Relaxed point defects in Cs2CuI3 (Cmcm)

Each is one defect in a periodic cell, named by the atoms that it adds and removes. Nearby atoms may have rearranged, and its site needn't be the most stable one. Unless it was free, the lattice is the bulk crystal's, which may come from another functional.

Ba in place of one Cs atom (BaCs15Cu8I24, charge +1), relaxed in r2SCAN+rVV10:
48
Lattice="9.1561 0 8.5073 9.1561 0 -8.5073 6.867 12.6717 0" pbc="T T T"
Ba 9.161 0.164 -6.386
Cu 11.372 3.664 -6.387
I 13.661 4.988 -6.379
Cs 11.493 8.108 -6.386
I 13.833 10.515 -4.392
I 18.206 10.488 -4.389
I 11.332 2.123 -4.251
I 6.982 2.138 -4.246
I 16.022 7.632 -2.222
Cu 13.761 9.055 -2.188
Cu 18.282 9.054 -2.17
Cs 9.17 4.621 -2.124
Cs 13.718 4.601 -2.119
Cs 18.328 4.623 -2.117
I 6.865 7.628 -2.064
I 11.448 7.699 -2.148
Cu 9.128 9.054 -2.101
Cs 11.442 12.446 -2.125
Cs 20.6 12.441 -2.129
Cs 16.022 12.475 -1.972
I 6.838 2.293 -0.103
I 11.476 2.276 -0.099
I 2.175 2.12 -0.013
I 16.135 2.135 -0.011
I 13.73 10.386 0.067
I 18.309 10.389 0.078
I 9.058 10.487 0.121
I 22.993 10.51 0.126
Cs 4.666 0.171 2.123
Cs 9.153 0.228 2.121
Cs 13.643 0.175 2.12
Cu 6.864 3.669 2.126
Cu 11.468 3.656 2.128
Cu 16.077 3.675 2.125
I 9.17 5.04 2.125
I 13.794 5.016 2.119
I 18.313 5.098 2.116
Cs 6.845 7.976 2.13
Cs 11.423 8.062 2.122
Cs 16.017 8.074 2.128
I 13.732 10.386 4.173
I 18.31 10.398 4.162
I 11.473 2.275 4.348
I 6.841 2.294 4.354
Cs 16.027 12.475 6.224
Cs 13.716 4.602 6.377
I 11.45 7.701 6.364
Cu 13.765 9.055 6.429

Ba in place of one Cs atom (BaCs15Cu8I24, atomic moments summing to 0.3 μB), relaxed in r2SCAN+rVV10:
48
Lattice="9.1561 0 8.5073 9.1561 0 -8.5073 6.867 12.6717 0" pbc="T T T"
Ba 9.166 0.093 -6.382
Cu 11.383 3.68 -6.385
I 13.678 5.025 -6.381
Cs 11.506 8.146 -6.389
I 13.811 10.508 -4.374
I 18.24 10.482 -4.365
I 6.966 2.193 -4.218
I 11.336 2.184 -4.227
I 16.017 7.621 -2.198
Cu 13.76 9.023 -2.187
Cu 18.285 8.998 -2.174
Cs 9.179 4.616 -2.14
Cs 13.729 4.581 -2.106
Cs 18.329 4.618 -2.114
I 6.859 7.607 -2.067
I 11.454 7.694 -2.142
Cu 9.121 8.995 -2.084
Cs 11.449 12.472 -2.127
Cs 20.606 12.469 -2.127
Cs 16.028 12.497 -2.009
I 6.845 2.294 -0.091
I 11.471 2.271 -0.087
I 2.185 2.183 -0.036
I 16.121 2.187 -0.034
I 13.733 10.403 0.065
I 18.313 10.401 0.065
I 9.088 10.481 0.109
I 22.974 10.511 0.123
Cs 4.574 0.176 2.123
Cs 9.156 0.209 2.128
Cs 13.755 0.177 2.126
Cu 6.857 3.68 2.126
Cu 11.477 3.659 2.127
Cu 16.097 3.685 2.126
I 9.177 5.045 2.131
I 13.793 5.042 2.123
I 18.323 5.144 2.105
Cs 6.855 8.021 2.124
Cs 11.421 8.098 2.116
Cs 16.019 8.109 2.124
I 13.734 10.4 4.186
I 18.316 10.399 4.185
I 6.847 2.3 4.349
I 11.473 2.281 4.345
Cs 16.026 12.496 6.262
Cs 13.716 4.58 6.385
I 11.456 7.692 6.371
Cu 13.769 9.022 6.443
